Relaxed structures from a DFT study of Cr on Mo's site in free-standing monolayer 2H-MoTe2

They can include metastable forms and reference structures, such as a clean host or a free molecule. Learned potentials proposed many of the starting structures, and made any amorphous part.

A slab (CrMo35Te72, charge -1, net moment 1 μB), relaxed in HSE06:
108
Lattice="21.0747 0 0 -10.5374 18.2512 0 0 0 20" pbc="T T F"
Te 3.5 2.016 8.216
Te 7.023 2.022 8.214
Te 10.533 2.028 8.213
Te 14.045 2.021 8.22
Te 17.549 2.038 8.229
Te -1.765 5.133 8.166
Te 1.742 5.082 8.199
Te 5.257 5.065 8.223
Te 8.777 5.069 8.216
Te 12.295 5.07 8.217
Te 15.811 5.086 8.221
Te -3.514 8.134 8.208
Te 0.002 8.124 8.222
Te 3.511 8.114 8.212
Te 7.023 8.11 8.212
Te 10.536 8.114 8.217
Te 14.05 8.117 8.212
Te 5.265 11.149 8.214
Te -5.256 11.151 8.21
Te -1.748 11.159 8.209
Te 1.756 11.156 8.208
Te 8.78 11.16 8.221
Te 12.301 11.155 8.214
Te -6.983 14.167 8.193
Te -3.495 14.189 8.213
Te 0.003 14.192 8.21
Te 3.508 14.191 8.222
Te 7.005 14.19 8.192
Te 10.546 14.206 8.228
Te -8.725 17.193 8.214
Te -5.235 17.219 8.203
Te -1.747 17.232 8.21
Te 1.746 17.233 8.211
Te 5.229 17.218 8.172
Te -0.041 2.005 8.291
Te 8.775 17.253 8.267
Mo 10.534 -0.001 10
Mo 5.264 3.028 10
Mo 8.777 3.039 10
Mo 12.284 3.038 10
Mo 1.779 3.089 10
Mo 15.785 3.059 10
Mo -1.816 3.195 10
Mo -3.497 6.124 10
Mo -0.01 6.089 10
Mo 3.494 6.091 10
Mo 7.021 6.085 10
Mo 10.534 6.084 10
Mo 14.048 6.097 10
Mo -5.268 9.133 10
Mo -1.761 9.144 10
Mo 1.764 9.139 10
Mo 5.269 9.121 10
Mo 8.775 9.125 10
Mo 12.297 9.129 10
Mo -7.004 12.159 10
Mo -3.5 12.164 10
Mo 0.004 12.168 10
Mo 3.506 12.157 10
Mo 7.01 12.175 10
Mo 10.548 12.166 10
Mo -8.703 15.157 10
Mo -5.25 15.194 10
Mo -1.745 15.206 10
Mo 1.745 15.209 10
Mo 5.268 15.212 10
Mo 8.735 15.154 9.999
Cr -10.436 18.155 9.999
Mo -6.963 18.23 10
Mo -3.496 18.242 10
Mo 3.501 18.225 10
Mo 6.889 18.234 9.999
Te -0.041 2.004 11.709
Te 8.775 17.253 11.732
Te 3.5 2.015 11.784
Te 7.023 2.022 11.786
Te 10.533 2.028 11.788
Te 14.045 2.021 11.78
Te 17.549 2.038 11.77
Te -1.765 5.133 11.834
Te 1.742 5.082 11.801
Te 5.257 5.065 11.778
Te 8.777 5.069 11.785
Te 12.295 5.07 11.783
Te 15.811 5.086 11.779
Te -3.514 8.134 11.793
Te 0.002 8.124 11.778
Te 3.511 8.114 11.788
Te 7.023 8.11 11.788
Te 10.536 8.114 11.783
Te 14.05 8.117 11.788
Te 5.265 11.149 11.786
Te -5.256 11.151 11.79
Te -1.748 11.159 11.792
Te 1.756 11.156 11.793
Te 8.78 11.161 11.779
Te 12.301 11.155 11.786
Te -6.983 14.167 11.807
Te -3.495 14.189 11.787
Te 0.003 14.192 11.791
Te 3.508 14.191 11.778
Te 7.005 14.19 11.807
Te 10.546 14.207 11.771
Te -8.726 17.193 11.786
Te -5.235 17.219 11.797
Te -1.747 17.232 11.791
Te 1.746 17.234 11.79
Te 5.229 17.218 11.827

A slab (CrMo35Te72, charge +1, net moment 1 μB), relaxed in rev-vdW-DF2:
108
Lattice="21.2289 0 0 -10.6145 18.3848 0 0 0 20" pbc="T T F"
Te 3.547 2.048 8.174
Te 7.079 2.043 8.187
Te 10.614 2.042 8.185
Te 14.153 2.042 8.189
Te 17.686 2.045 8.18
Te -1.766 5.103 8.175
Te 1.767 5.101 8.18
Te 5.306 5.107 8.192
Te 8.846 5.108 8.187
Te 12.385 5.106 8.189
Te 15.923 5.107 8.19
Te -3.538 8.168 8.189
Te -0.001 8.165 8.194
Te 3.538 8.17 8.186
Te 7.077 8.171 8.186
Te 10.613 8.17 8.187
Te 14.152 8.172 8.185
Te -5.311 11.236 8.189
Te -1.77 11.236 8.187
Te 1.77 11.234 8.188
Te 5.308 11.235 8.187
Te 8.844 11.236 8.193
Te 12.385 11.233 8.188
Te -7.084 14.306 8.186
Te -3.542 14.301 8.19
Te -0.001 14.299 8.187
Te 3.543 14.303 8.194
Te 7.08 14.304 8.182
Te 10.614 14.288 8.173
Te -8.892 17.39 8.238
Te -5.317 17.366 8.186
Te -1.772 17.366 8.189
Te 1.772 17.364 8.19
Te 5.312 17.362 8.177
Te 0 1.99 8.251
Te 8.891 17.389 8.251
Mo 3.54 0.021 10.001
Mo 7.069 0.001 9.999
Mo 10.616 0.003 9.999
Mo 17.666 0.012 10.001
Mo 1.8 3.069 10
Mo 5.307 3.056 9.999
Mo 8.847 3.065 9.999
Mo 12.381 3.06 9.999
Mo 15.925 3.061 10
Mo 19.436 3.081 10.001
Mo -3.529 6.12 9.999
Mo -0.003 6.109 9.999
Mo 3.528 6.129 9.999
Mo 7.077 6.129 9.999
Mo 10.616 6.127 9.999
Mo 14.155 6.132 9.999
Mo -1.772 9.194 9.999
Mo 1.771 9.191 9.999
Mo 5.31 9.19 9.999
Mo 8.845 9.191 10
Mo 12.382 9.19 9.999
Mo 15.92 9.189 9.999
Mo -7.08 12.262 10
Mo -3.541 12.255 9.999
Mo 0.001 12.256 9.999
Mo 3.541 12.256 10
Mo 7.071 12.264 10
Mo 10.62 12.26 10
Mo -5.316 15.326 10
Mo -1.769 15.323 9.999
Mo 1.766 15.321 10
Mo 5.321 15.331 10
Mo 8.859 15.293 10
Mo 12.364 15.308 10.001
Cr -10.603 18.376 10.003
Mo 3.55 18.382 10
Te 0.001 1.992 11.75
Te 3.546 2.048 11.826
Te 7.079 2.043 11.811
Te 10.613 2.042 11.813
Te 14.152 2.042 11.81
Te 17.686 2.045 11.822
Te -1.766 5.105 11.824
Te 1.767 5.102 11.818
Te 5.305 5.107 11.806
Te 8.846 5.108 11.811
Te 12.385 5.106 11.809
Te 15.922 5.107 11.809
Te -3.538 8.168 11.809
Te -0.001 8.165 11.804
Te 3.538 8.17 11.812
Te 7.077 8.17 11.813
Te 10.614 8.169 11.811
Te 14.152 8.172 11.813
Te -5.31 11.235 11.81
Te -1.77 11.236 11.812
Te 1.77 11.234 11.811
Te 5.308 11.235 11.812
Te 8.844 11.235 11.807
Te 12.385 11.232 11.812
Te -7.084 14.306 11.813
Te -3.542 14.301 11.808
Te -0.002 14.299 11.812
Te 3.543 14.303 11.806
Te 7.081 14.304 11.818
Te 10.614 14.289 11.827
Te -8.891 17.389 11.766
Te -5.316 17.366 11.814
Te -1.772 17.366 11.81
Te 1.772 17.365 11.809
Te 5.31 17.362 11.824
Te 8.889 17.387 11.753

A slab (CrMo35Te72), relaxed in rev-vdW-DF2:
108
Lattice="21.2289 0 0 -10.6145 18.3848 0 0 0 20" pbc="T T F"
Te 0.001 1.985 8.249
Te 3.545 2.045 8.178
Te 7.078 2.041 8.191
Te 10.617 2.041 8.189
Te 14.155 2.039 8.193
Te 17.686 2.045 8.181
Te -1.765 5.099 8.183
Te 1.767 5.098 8.183
Te 5.307 5.107 8.191
Te 8.846 5.106 8.19
Te 12.386 5.105 8.191
Te 15.924 5.107 8.192
Te -3.538 8.169 8.19
Te 0 8.165 8.194
Te 3.538 8.168 8.191
Te 7.075 8.171 8.189
Te 10.614 8.171 8.191
Te 14.153 8.171 8.188
Te -5.31 11.237 8.19
Te -1.77 11.235 8.189
Te 1.768 11.234 8.191
Te 5.307 11.236 8.192
Te 8.842 11.236 8.193
Te 12.383 11.235 8.192
Te -7.082 14.305 8.183
Te -3.543 14.302 8.194
Te -0.001 14.299 8.191
Te 3.542 14.3 8.197
Te 7.08 14.305 8.186
Te 10.614 14.292 8.181
Te -8.895 17.39 8.249
Te -5.315 17.364 8.183
Te -1.77 17.364 8.191
Te 1.772 17.362 8.193
Te 5.315 17.363 8.186
Te 8.894 17.39 8.252
Cr 0 -0.001 10.003
Mo 3.552 0.016 10
Mo 10.616 0.001 10.001
Mo 17.677 0.017 10.002
Mo 1.793 3.066 10
Mo 5.307 3.061 9.999
Mo 8.849 3.063 10
Mo 12.384 3.062 10
Mo 15.924 3.063 10.001
Mo 19.44 3.067 10
Mo -3.529 6.125 10
Mo 0.002 6.114 9.999
Mo 3.531 6.123 9.999
Mo 7.077 6.129 9.999
Mo 10.615 6.128 10
Mo 14.154 6.13 10
Mo -5.309 9.192 9.999
Mo -1.771 9.192 9.999
Mo 1.771 9.191 10
Mo 5.308 9.19 10.001
Mo 8.843 9.191 10
Mo 12.385 9.191 10
Mo -7.078 12.265 10
Mo -3.54 12.255 9.999
Mo -0.001 12.256 10
Mo 3.538 12.253 10.002
Mo 7.073 12.264 10.002
Mo 10.613 12.257 10.001
Mo -5.319 15.327 9.999
Mo -1.769 15.322 10
Mo 1.767 15.321 10.002
Mo 5.317 15.326 10.003
Mo 8.853 15.299 10.002
Mo 12.375 15.3 10.001
Mo -3.544 18.38 9.999
Mo 3.546 18.378 10.002
Te 0.001 1.987 11.752
Te 3.546 2.045 11.821
Te 7.078 2.041 11.807
Te 10.616 2.042 11.811
Te 14.154 2.041 11.809
Te 17.686 2.047 11.821
Te -1.764 5.1 11.816
Te 1.767 5.098 11.816
Te 5.307 5.106 11.807
Te 8.846 5.106 11.809
Te 12.386 5.106 11.809
Te 15.924 5.108 11.808
Te -3.538 8.169 11.808
Te 0 8.165 11.805
Te 3.537 8.167 11.809
Te 7.075 8.17 11.811
Te 10.614 8.171 11.809
Te 14.153 8.171 11.81
Te -5.31 11.236 11.808
Te -1.771 11.235 11.81
Te 1.767 11.233 11.811
Te 5.307 11.234 11.811
Te 8.843 11.235 11.809
Te 12.384 11.235 11.808
Te -7.081 14.305 11.816
Te -3.544 14.302 11.805
Te -0.002 14.299 11.811
Te 3.541 14.3 11.808
Te 7.08 14.304 11.818
Te 10.615 14.291 11.822
Te -8.893 17.39 11.753
Te -5.314 17.364 11.816
Te -1.771 17.364 11.809
Te 1.771 17.363 11.811
Te 5.315 17.363 11.819
Te 8.894 17.391 11.754

A slab (CrMo35Te72, charge -1, net moment 1 μB), relaxed in rev-vdW-DF2:
108
Lattice="21.2289 0 0 -10.6145 18.3848 0 0 0 20" pbc="T T F"
Te 7.084 2.037 8.2
Te 10.619 2.04 8.191
Te 14.155 2.035 8.191
Te 17.693 2.034 8.185
Te 3.566 2.059 8.168
Te -1.757 5.094 8.179
Te 1.774 5.118 8.168
Te 5.306 5.118 8.201
Te 8.847 5.108 8.19
Te 12.388 5.106 8.193
Te 15.932 5.102 8.2
Te -3.536 8.167 8.192
Te 0 8.164 8.203
Te 3.537 8.178 8.186
Te 7.076 8.176 8.192
Te 10.617 8.175 8.194
Te 14.156 8.172 8.189
Te -5.309 11.238 8.191
Te -1.772 11.233 8.187
Te 1.763 11.235 8.189
Te 5.299 11.234 8.19
Te 8.84 11.24 8.192
Te 12.384 11.246 8.199
Te -7.082 14.314 8.177
Te -3.544 14.302 8.201
Te -0.004 14.294 8.188
Te 3.531 14.295 8.192
Te 7.06 14.29 8.182
Te 10.606 14.304 8.185
Te -5.298 17.363 8.168
Te -1.764 17.359 8.185
Te 1.765 17.357 8.189
Te 5.294 17.354 8.183
Te 8.844 17.361 8.217
Te 0.03 1.98 8.283
Te -8.885 17.418 8.28
Mo 3.632 0.053 9.999
Mo 15.925 3.05 10
Mo 1.863 3.123 10
Mo 5.313 3.069 9.999
Mo 8.857 3.067 9.999
Mo 12.389 3.06 9.999
Mo 19.428 3.081 10
Mo -3.517 6.126 10
Mo 0.006 6.107 10
Mo 3.52 6.149 10
Mo 7.084 6.137 10
Mo 10.616 6.129 10
Mo 14.157 6.132 10
Mo -5.307 9.192 10
Mo -1.774 9.197 10
Mo 1.775 9.198 10
Mo 5.303 9.195 10
Mo 8.845 9.198 10
Mo 12.39 9.194 9.999
Mo -3.537 12.25 9.999
Mo -7.068 12.276 9.999
Mo -0.006 12.253 10
Mo 3.53 12.254 10
Mo 7.062 12.255 10
Mo 10.604 12.264 9.999
Mo -5.324 15.336 9.998
Mo -1.762 15.323 9.999
Mo 1.762 15.315 9.999
Mo 5.3 15.315 10
Mo 8.818 15.288 9.999
Mo 12.384 15.283 9.999
Cr 10.509 18.321 9.999
Mo -3.531 18.359 9.999
Mo 0 18.379 9.999
Mo 3.53 18.373 9.999
Mo 7.038 18.38 9.999
Te 0.03 1.98 11.717
Te -8.885 17.417 11.718
Te 7.084 2.037 11.798
Te 10.619 2.04 11.807
Te 14.155 2.035 11.807
Te 17.692 2.033 11.815
Te 3.566 2.058 11.831
Te -1.758 5.094 11.821
Te 1.774 5.117 11.832
Te 5.306 5.117 11.799
Te 8.848 5.108 11.809
Te 12.388 5.106 11.805
Te 15.932 5.102 11.8
Te -3.536 8.167 11.808
Te 0 8.164 11.798
Te 3.537 8.178 11.814
Te 7.076 8.176 11.808
Te 10.617 8.175 11.805
Te 14.156 8.172 11.81
Te -5.31 11.239 11.807
Te -1.772 11.234 11.812
Te 1.763 11.235 11.811
Te 5.299 11.234 11.81
Te 8.84 11.24 11.808
Te 12.384 11.246 11.8
Te -7.081 14.315 11.82
Te -3.545 14.303 11.796
Te -0.004 14.295 11.81
Te 3.531 14.295 11.807
Te 7.06 14.291 11.817
Te 10.607 14.305 11.813
Te -5.298 17.363 11.829
Te -1.765 17.359 11.812
Te 1.764 17.357 11.809
Te 5.294 17.354 11.815
Te 8.844 17.361 11.781

A slab (CrMo35Te72, charge -2, net moment 2 μB), relaxed in rev-vdW-DF2:
108
Lattice="21.2289 0 0 -10.6145 18.3848 0 0 0 20" pbc="T T F"
Te 3.55 2.043 8.18
Te 7.078 2.033 8.198
Te 10.616 2.037 8.194
Te 14.153 2.033 8.197
Te 17.684 2.039 8.185
Te -1.764 5.116 8.157
Te 1.766 5.113 8.16
Te 5.296 5.11 8.205
Te 8.842 5.104 8.194
Te 12.389 5.104 8.195
Te 15.936 5.109 8.206
Te -3.534 8.176 8.187
Te 0.001 8.161 8.21
Te 3.535 8.175 8.186
Te 7.074 8.175 8.192
Te 10.615 8.175 8.198
Te 14.157 8.174 8.191
Te -5.299 11.235 8.192
Te -1.764 11.233 8.185
Te 1.765 11.233 8.186
Te 5.3 11.234 8.193
Te 8.842 11.246 8.197
Te 12.388 11.247 8.199
Te -7.056 14.295 8.173
Te -3.53 14.294 8.198
Te 0 14.29 8.189
Te 3.529 14.292 8.196
Te 7.057 14.294 8.177
Te 10.615 14.319 8.201
Te 5.283 17.348 8.174
Te -8.832 17.372 8.243
Te -5.284 17.35 8.172
Te -1.762 17.354 8.187
Te 1.762 17.353 8.188
Te 8.822 17.363 8.228
Te 0 1.956 8.324
Mo 3.64 0.022 10
Mo 17.597 0.011 10
Mo 1.854 3.139 10
Mo 5.31 3.057 10
Mo 8.85 3.061 10
Mo 12.383 3.06 10
Mo 15.92 3.056 10
Mo 19.383 3.147 10
Mo -3.503 6.148 10
Mo -0.001 6.097 10
Mo 3.506 6.148 10
Mo 7.078 6.136 10
Mo 10.615 6.125 10
Mo 14.154 6.136 10
Mo -5.301 9.193 10
Mo -1.777 9.203 10
Mo 1.778 9.202 10
Mo 5.301 9.192 10
Mo 8.841 9.199 10
Mo 12.39 9.198 10
Mo -3.526 12.248 10
Mo 0 12.249 10
Mo 3.526 12.249 10
Mo -7.056 12.265 10
Mo 7.059 12.261 10.001
Mo 10.613 12.266 10
Mo -8.796 15.274 10
Mo -5.302 15.318 10
Mo -1.757 15.316 10
Mo 1.758 15.314 10
Mo 5.297 15.315 10.001
Mo 8.801 15.279 10.001
Cr 10.595 18.218 10
Mo -3.524 18.357 10
Mo 0 18.374 10
Mo 3.525 18.359 10
Te 0 1.956 11.676
Te 3.55 2.043 11.821
Te 7.078 2.033 11.802
Te 10.616 2.037 11.806
Te 14.153 2.033 11.804
Te 17.684 2.039 11.815
Te -1.764 5.116 11.843
Te 1.766 5.114 11.84
Te 5.296 5.11 11.795
Te 8.842 5.104 11.806
Te 12.389 5.104 11.806
Te 15.936 5.109 11.794
Te -3.534 8.176 11.813
Te 0.001 8.161 11.79
Te 3.535 8.175 11.814
Te 7.074 8.174 11.808
Te 10.615 8.175 11.802
Te 14.157 8.174 11.809
Te -5.299 11.234 11.808
Te -1.764 11.233 11.815
Te 1.765 11.233 11.814
Te 5.3 11.234 11.808
Te 8.842 11.246 11.804
Te 12.388 11.247 11.802
Te -7.056 14.295 11.828
Te -3.53 14.294 11.803
Te 0 14.29 11.812
Te 3.529 14.292 11.805
Te 7.057 14.294 11.824
Te 10.616 14.319 11.8
Te 5.283 17.348 11.827
Te -8.832 17.372 11.758
Te -5.284 17.35 11.828
Te -1.762 17.354 11.813
Te 1.762 17.354 11.812
Te 8.822 17.364 11.773
